Relaxed surfaces of TaMoAs2 (P-6m2)

Miller indices refer to the conventional cell with roughly a = 3.4 Å, c = 6.8 Å. A slab's termination, or an adsorbate's site, needn't be the most stable one. Unless it was free, the lattice is the bulk crystal's, which may come from another functional.

A (10-12) slab (14 As, 7 Mo and 7 Ta atoms), relaxed in r2SCAN with the first 12 atoms held:
28
Lattice="3.3754 0 0 0 8.9605 0 0 0 28.5864" pbc="T T F"
As 0 3.919 11.932
As 1.688 8.34 11.881
Ta 0 1.331 12.275
Mo 1.688 5.812 12.275
As 1.688 2.012 14.147
As 0 6.433 14.096
Mo 0 3.904 14.491
Ta 1.688 8.385 14.491
As 1.688 4.525 16.311
As 0 0.105 16.362
Mo 1.688 1.997 16.706
Ta 0 6.477 16.706
As 1.688 3.06 7.343
As 0 7.598 7.422
Mo 1.688 0.474 8.019
Ta 0 4.923 8.006
As 0 1.27 9.664
As 1.688 5.833 9.707
Ta 1.688 3.24 10.023
Mo 0 7.717 10.021
As 0 2.626 18.415
As 1.688 7.218 18.551
Mo 0 0.161 18.954
Ta 1.688 4.6 19.168
Ta 0 2.947 20.814
As 1.688 0.872 20.949
Mo 1.688 7.314 20.935
As 0 5.471 21.271

A (10-11) slab (12 As, 6 Mo and 6 Ta atoms), relaxed in r2SCAN with the first 10 atoms held:
24
Lattice="3.3754 0 0 1.6877 7.3929 0 0 0 29.9067" pbc="T T F"
As 3.375 0.054 11.717
Ta 1.688 5.081 12.82
As 3.375 3.101 13.028
Mo 3.375 0.807 14.162
As 3.375 6.291 14.402
Ta 3.375 3.925 15.505
As 1.688 1.945 15.713
Mo 3.375 7.044 16.847
As 1.688 5.136 17.087
Ta 1.688 2.77 18.19
As 3.375 5.049 7.491
Ta 1.688 6.945 7.918
As 1.688 1.237 8.902
Mo 3.375 3.041 9.006
Ta 3.375 6.21 10.031
As 1.688 4.207 10.395
Mo 1.688 1.931 11.479
As 3.375 0.781 18.416
Mo 1.688 5.916 19.553
As 3.375 3.991 19.707
Ta 3.375 1.66 20.859
As 3.375 7.045 21.245
Mo 3.375 4.691 22.004
As 1.688 2.944 22.495

A (20-23) slab (18 As, 9 Mo and 9 Ta atoms), relaxed in r2SCAN with the first 14 atoms held:
36
Lattice="3.3754 0 0 1.6877 16.1662 0 0 0 25.4605" pbc="T T F"
Mo 1.688 15.847 10.643
As 1.688 9.421 11.134
Ta 3.375 11.409 11.257
As 3.375 5.049 11.79
Mo 1.688 6.971 11.871
As 1.688 0.545 12.361
Ta 3.375 2.533 12.485
As 1.688 12.34 13.018
Mo 3.375 14.261 13.099
As 3.375 7.836 13.589
Ta 1.688 9.823 13.713
As 1.688 3.464 14.246
Mo 3.375 5.385 14.327
As 1.688 15.126 14.817
As 1.688 3.328 7.263
Ta 3.375 5.159 7.974
As 1.688 15.331 8.06
Mo 1.688 1.042 8.424
As 3.375 10.895 8.567
Ta 1.688 12.803 9.011
As 1.688 6.715 9.205
Mo 3.375 8.514 9.564
As 3.375 2.072 9.922
Ta 1.688 4.101 9.93
As 3.375 13.929 10.566
Ta 1.688 0.969 15.094
As 3.375 10.814 15.411
Mo 1.688 12.716 15.588
Ta 3.375 8.305 16.142
As 1.688 6.239 16.195
Mo 1.688 3.774 16.608
As 3.375 1.974 17.135
Ta 1.688 15.599 17.19
As 3.375 13.629 17.492
Mo 3.375 11.14 17.783
As 1.688 9.33 17.965

A (10-10) slab (10 As, 5 Mo and 5 Ta atoms), relaxed in r2SCAN with the first 8 atoms held:
20
Lattice="3.3754 0 0 0 6.7905 0 0 0 27.5672" pbc="T T F"
As 0 1.737 11.348
As 0 5.054 11.348
Ta 0 0 13.296
Mo 0 3.395 13.296
As 1.688 1.737 14.271
As 1.688 5.054 14.271
Ta 1.688 0 16.22
Mo 1.688 3.395 16.22
Ta 0 0 7.707
Mo 0 3.395 7.762
As 1.688 1.737 8.378
As 1.688 5.054 8.378
Ta 1.688 0 10.357
Mo 1.688 3.395 10.38
As 0 1.737 17.199
As 0 5.053 17.199
Ta 0 0 19.114
Mo 0 3.395 19.101
As 1.688 1.767 20.22
As 1.688 5.024 20.22

A (10-13) slab (28 As, 14 Mo and 14 Ta atoms), relaxed in r2SCAN with the first 20 atoms held:
56
Lattice="6.7508 0 0 1.6877 11.0913 0 0 0 27.4278" pbc="T T F"
Mo 1.688 8.547 11.744
Mo 5.063 8.547 11.744
As 3.375 0.012 11.862
As 6.751 0.012 11.862
Ta 1.688 1.846 12.639
Ta 5.063 1.846 12.639
As 1.688 4.45 12.819
As 5.063 4.45 12.819
Mo 3.375 6.236 13.534
Mo 6.751 6.236 13.534
As 3.375 8.792 13.652
As 6.751 8.792 13.652
Ta 1.688 10.626 14.429
Ta 5.063 10.626 14.429
As 3.375 2.139 14.609
As 6.751 2.139 14.609
Mo 1.688 3.925 15.323
Mo 5.063 3.925 15.323
As 1.688 6.481 15.441
As 5.063 6.481 15.441
As 1.688 0.473 7.463
As 6.729 4.601 8.148
As 3.399 4.603 8.15
Mo 3.417 2.025 8.355
Mo 6.708 2.022 8.354
Ta 1.684 6.277 9.176
Ta 5.066 6.299 9.193
As 1.661 9.022 9.175
As 5.089 9.031 9.178
Mo 3.371 10.79 9.944
Mo 6.754 10.833 9.983
As 1.687 2.288 10.074
As 5.063 2.278 10.126
Ta 3.366 4.187 10.807
Ta 6.76 4.186 10.808
As 3.37 6.785 11.031
As 6.756 6.782 11.036
Ta 3.368 8.299 16.342
Ta 6.757 8.305 16.344
As 3.387 10.924 16.359
As 6.739 10.931 16.357
As 3.409 4.136 17.136
As 6.719 4.127 17.143
Mo 3.373 1.635 17.154
Mo 6.758 1.592 17.196
Ta 1.681 5.792 18.055
Ta 5.078 6.05 18.101
As 5.06 8.692 18.42
As 1.682 8.297 18.477
Mo 2.931 10.517 18.684
Mo 7.169 10.527 18.686
As 5.07 1.889 19.216
As 1.685 1.841 19.267
Ta 3.256 4.014 19.568
Ta 6.856 4.025 19.582
As 5.046 5.459 20.652

A (11-20) slab (14 As, 7 Mo and 7 Ta atoms), relaxed in r2SCAN:
28
Lattice="5.8464 0 0 0 6.7905 0 0 0 25.0263" pbc="T T F"
As 2.119 1.788 7.191
As 2.119 5.002 7.191
Mo 0.236 3.395 7.791
Ta 0.356 0 7.882
Ta 2.807 0 9.129
As 4.779 1.748 9.095
Mo 2.849 3.395 9.108
As 4.779 5.043 9.095
Ta 5.757 0 10.819
As 1.865 1.749 10.816
Mo 5.747 3.395 10.82
As 1.865 5.041 10.816
Ta 2.812 0 12.513
As 4.778 1.754 12.513
Mo 2.837 3.395 12.513
As 4.778 5.036 12.513
Ta 5.757 0 14.207
As 1.865 1.749 14.21
Mo 5.747 3.395 14.206
As 1.865 5.041 14.21
Ta 2.807 0 15.898
As 4.779 1.748 15.931
Mo 2.849 3.395 15.918
As 4.779 5.043 15.931
Ta 0.356 0 17.144
Mo 0.236 3.395 17.236
As 2.119 1.788 17.835
As 2.119 5.002 17.835

A (20-21) slab (16 As, 8 Mo and 8 Ta atoms), relaxed in r2SCAN with the first 12 atoms held:
32
Lattice="3.3754 0 0 1.6877 13.892 0 0 0 26.2202" pbc="T T F"
Mo 1.688 2.704 11.022
As 3.375 0.878 11.626
Ta 1.688 6.023 11.737
As 3.375 4.12 12.324
Mo 1.688 9.343 12.451
As 3.375 7.516 13.055
Ta 1.688 12.662 13.165
As 3.375 10.759 13.753
Mo 3.375 2.089 13.88
As 1.688 0.263 14.484
Ta 3.375 5.408 14.594
As 1.688 3.505 15.181
As 3.375 11.587 7.937
Ta 1.688 13.535 7.992
Mo 3.375 3.221 8.502
As 1.688 1.46 8.595
Ta 3.375 6.564 9.148
As 1.688 4.74 9.433
Mo 3.375 9.933 9.828
As 1.688 8.153 10.143
Ta 3.375 13.227 10.22
As 1.688 11.35 10.949
Mo 3.375 8.753 15.33
As 1.688 6.899 15.853
Ta 3.375 12.097 16.001
Mo 1.688 1.481 16.686
As 1.688 10.172 16.771
Ta 1.688 4.765 17.421
As 1.688 13.548 17.467
Mo 1.688 8.006 17.981
As 3.375 2.842 18.127
As 3.375 6.383 18.739

A (11-21) slab (28 As, 14 Mo and 14 Ta atoms), relaxed in r2SCAN:
56
Lattice="5.8464 0 0 0 13.9941 0 0 0 26.3652" pbc="T T F"
As 2.271 4.985 7.42
As 4.698 11.496 7.846
As 4.967 1.296 8.212
Mo 0.676 3.222 8.262
As 2.045 8.465 8.491
Ta 0.458 6.446 8.613
Ta 3.301 13.477 8.653
Mo 2.925 2.857 9.148
Mo 0.014 9.88 9.247
As 4.782 4.585 9.44
As 1.934 11.478 9.416
Ta 2.801 6.205 9.904
Ta 5.721 13.12 9.878
As 4.798 7.872 10.248
As 1.83 0.855 10.269
Mo 5.725 2.504 10.693
Mo 2.864 9.472 10.744
As 1.865 4.078 11.133
As 4.79 11.054 11.164
Ta 2.823 12.771 11.546
Ta 5.757 5.79 11.559
As 4.785 0.467 11.928
As 1.852 7.493 11.983
Mo 2.821 2.061 12.344
Mo 5.73 9.061 12.386
As 4.752 3.678 12.746
As 1.836 10.666 12.761
Ta 2.804 5.369 13.183
Ta 5.731 12.366 13.183
As 1.836 0.071 13.604
As 4.752 7.059 13.619
Mo 5.73 1.677 13.979
Mo 2.821 8.677 14.021
As 1.852 3.245 14.382
As 4.785 10.27 14.437
Ta 5.757 4.947 14.806
Ta 2.823 11.961 14.819
As 1.865 6.659 15.233
As 4.79 13.678 15.201
Mo 2.864 1.265 15.621
Mo 5.725 8.233 15.672
As 4.798 2.865 16.117
As 1.83 9.883 16.097
Ta 2.801 4.533 16.461
Ta 5.721 11.612 16.487
As 4.782 6.153 16.925
As 1.934 13.254 16.949
Mo 0.014 0.858 17.118
Mo 2.925 7.88 17.217
Ta 3.301 11.255 17.712
Ta 0.458 4.292 17.752
As 2.045 2.272 17.874
Mo 0.676 7.515 18.103
As 4.967 9.441 18.153
As 4.698 13.236 18.519
As 2.271 5.752 18.945

A (11-24) slab (18 As, 9 Mo and 9 Ta atoms), relaxed in r2SCAN:
36
Lattice="5.8464 0 0 0 9.5752 0 0 0 24.5305" pbc="T T F"
As 1.937 3.476 7.293
As 1.955 8.348 7.456
Mo 2.949 1.076 7.743
Ta 2.896 5.771 7.765
As 4.98 2.325 8.379
As 4.962 7.184 8.495
Ta 0.035 4.714 8.773
Mo 5.843 9.528 8.758
Ta 2.941 3.593 9.812
As 1.904 1.146 9.888
Mo 2.971 8.371 9.866
As 1.899 6.047 9.976
Ta 5.805 2.465 11.014
Mo 5.768 7.24 11.023
As 4.856 0.024 11.052
As 4.85 4.86 11.126
As 1.918 8.386 12.218
Ta 2.911 1.246 12.265
As 1.918 3.681 12.313
Mo 2.928 6.034 12.265
As 4.85 7.207 13.404
Ta 5.805 0.027 13.516
As 4.856 2.468 13.479
Mo 5.768 4.827 13.507
As 1.904 1.346 14.643
As 1.899 6.021 14.555
Mo 2.971 3.696 14.665
Ta 2.941 8.474 14.718
Mo 5.843 2.54 15.772
Ta 0.035 7.353 15.757
As 4.962 4.883 16.035
As 4.98 0.167 16.152
Mo 2.949 1.416 16.787
Ta 2.896 6.296 16.765
As 1.955 3.719 17.074
As 1.937 8.591 17.237

A (11-24) slab (54 As, 27 Mo and 27 Ta atoms), relaxed in r2SCAN:
108
Lattice="9.5752 0 0 0 17.5392 0 0 0 26.9242" pbc="T T F"
As 3.504 15.575 7.309
As 8.296 15.546 7.468
Ta 5.74 14.419 7.793
Mo 0.991 14.358 7.88
As 2.568 12.391 8.23
As 7.356 12.488 8.454
As 2.255 1.041 8.568
As 7.075 1.013 8.624
Ta 4.904 11.898 8.806
Mo 0.162 12.114 8.829
Ta 4.565 17.435 8.816
Mo 9.38 17.441 8.849
As 1.056 9.672 9.564
As 6.017 9.655 9.59
As 1.124 3.952 9.743
As 5.971 3.958 9.793
Ta 3.581 14.51 9.796
Mo 8.378 14.526 9.843
As 1.135 15.612 9.921
Mo 8.257 2.846 9.995
Ta 3.444 2.869 10.017
As 6.013 15.602 9.977
Mo 8.289 8.742 10.098
Ta 3.485 9.023 10.118
As 9.517 6.735 10.794
As 4.751 6.787 10.916
Ta 2.436 0.041 11.048
Mo 7.2 0.094 11.043
Ta 2.42 11.607 11.021
Mo 7.22 11.673 11.029
As 4.842 1.027 11.098
As 9.565 1.023 11.061
Mo 7.129 5.879 11.109
As 0.004 12.689 11.135
Ta 2.301 5.819 11.203
As 4.857 12.665 11.154
Mo 6.031 8.748 12.111
Mo 6.048 2.959 12.212
As 8.369 3.974 12.22
Ta 1.209 8.746 12.184
As 8.37 15.626 12.19
Ta 1.245 2.999 12.252
As 3.688 3.962 12.338
As 8.372 9.753 12.271
Ta 1.243 14.641 12.325
Mo 6.001 14.613 12.321
As 3.667 15.612 12.268
As 3.678 9.731 12.459
As 7.199 1.023 13.43
As 7.205 6.887 13.38
As 7.217 12.645 13.422
Ta 0.056 0.022 13.462
Mo 4.844 0.008 13.462
As 2.489 1.023 13.494
Ta 0.056 5.926 13.462
Mo 4.844 5.989 13.462
As 2.482 6.887 13.544
Ta 0.056 11.648 13.462
Mo 4.844 11.734 13.462
As 2.47 12.645 13.502
As 6.009 9.731 14.465
As 6 3.962 14.587
Mo 3.686 14.613 14.603
Ta 8.444 14.641 14.599
Mo 3.64 2.959 14.712
Ta 8.442 2.999 14.673
As 1.319 3.974 14.704
Ta 8.479 8.746 14.741
As 1.315 9.753 14.654
As 1.317 15.626 14.734
As 6.02 15.612 14.656
Mo 3.656 8.748 14.813
Ta 7.387 5.819 15.721
As 4.845 1.027 15.826
Mo 2.558 5.879 15.816
As 0.108 12.689 15.79
As 4.83 12.665 15.77
Ta 7.252 0.041 15.876
Mo 2.487 0.094 15.881
As 0.122 1.023 15.863
Ta 7.267 11.607 15.903
Mo 2.467 11.673 15.895
As 4.936 6.787 16.008
As 0.17 6.735 16.131
Mo 1.398 8.742 16.826
Ta 6.203 9.023 16.806
Mo 1.43 2.846 16.929
Ta 6.243 2.869 16.907
As 3.675 15.602 16.947
As 8.553 15.612 17.004
As 3.717 3.958 17.132
Mo 1.309 14.526 17.081
Ta 6.106 14.51 17.128
As 8.563 3.952 17.182
As 3.67 9.655 17.334
As 8.631 9.672 17.361
Ta 4.783 11.898 18.118
Mo 9.526 12.114 18.096
Mo 0.307 17.441 18.075
Ta 5.122 17.435 18.108
As 2.612 1.013 18.301
As 7.432 1.041 18.356
As 2.331 12.488 18.47
As 7.119 12.391 18.694
Mo 8.696 14.358 19.045
Ta 3.948 14.419 19.131
As 1.391 15.546 19.456
As 6.183 15.575 19.615
